Relaxed crystal structures

Ba4Pd3Cu (Pmm2), relaxed in r2SCAN:
{"group": "Pmm2", "cell": {"a": 4.46, "b": 4.671, "c": 11.955}, "sites": [["Ba", "1a", 0, 0, 0], ["Ba", "1b", 0, 0.5, 0.2818], ["Ba", "1c", 0.5, 0, 0.5039], ["Ba", "1d", 0.5, 0.5, 0.77], ["Pd", "1a", 0, 0, 0.7117], ["Pd", "1b", 0, 0.5, 0.565], ["Pd", "1c", 0.5, 0, 0.1921], ["Cu", "1d", 0.5, 0.5, 0.0868]]}

LiPd2Cu (P4/mmm), relaxed in r2SCAN:
{"group": "P4/mmm", "cell": {"a": 4.208, "c": 2.954}, "sites": [["Li", "1a", 0, 0, 0], ["Pd", "2e", 0, 0.5, 0.5], ["Cu", "1c", 0.5, 0.5, 0]]}

LiPd2Cu5 (Pbam), relaxed in r2SCAN:
{"group": "Pbam", "cell": {"a": 5.211, "b": 10.425, "c": 3.644}, "sites": [["Li", "2a", 0, 0, 0], ["Pd", "4h", 0.2349, 0.1207, 0.5], ["Cu", "2c", 0, 0.5, 0], ["Cu", "4g", 0.0154, 0.7478, 0], ["Cu", "4h", 0.2339, 0.3704, 0.5]]}

Ba2PdCu (R3m), relaxed in r2SCAN:
{"group": "R3m", "cell": {"a": 4.523, "c": 25.238}, "sites": [["Ba", "3a", 0, 0, 0], ["Ba", "3a", 0, 0, 0.1607], ["Pd", "3a", 0, 0, 0.4135], ["Cu", "3a", 0, 0, 0.7472]]}

Y2Pd5Cu5 (Pmmm), relaxed in r2SCAN:
{"group": "Pmmm", "cell": {"a": 4.319, "b": 4.999, "c": 8.917}, "sites": [["Y", "1a", 0, 0, 0], ["Y", "1g", 0, 0.5, 0.5], ["Pd", "1d", 0.5, 0, 0.5], ["Pd", "2q", 0, 0, 0.3224], ["Pd", "2r", 0, 0.5, 0.1651], ["Cu", "1f", 0.5, 0.5, 0], ["Cu", "4v", 0.5, 0.2498, 0.2425]]}

Pd4Cu5Sb (P-1), relaxed in r2SCAN:
{"group": "P-1", "cell": {"a": 4.55, "b": 5.397, "c": 6.134, "alpha": 76.42, "beta": 74.17, "gamma": 76.66}, "sites": [["Pd", "2i", 0.1911, 0.8032, 0.6072], ["Pd", "2i", 0.3855, 0.6112, 0.2021], ["Cu", "1a", 0, 0, 0], ["Cu", "2i", 0.2127, 0.2897, 0.5907], ["Cu", "2i", 0.4149, 0.085, 0.204], ["Sb", "1c", 0, 0.5, 0]]}

MgPd6Cu2 (P42/mnm), relaxed in r2SCAN:
{"group": "P4_2/mnm", "cell": {"a": 8.09, "c": 3.924}, "sites": [["Mg", "2a", 0, 0, 0], ["Pd", "4f", 0.3454, 0.3454, 0], ["Pd", "8i", 0.0091, 0.328, 0], ["Cu", "4g", 0.3198, 0.6802, 0]]}
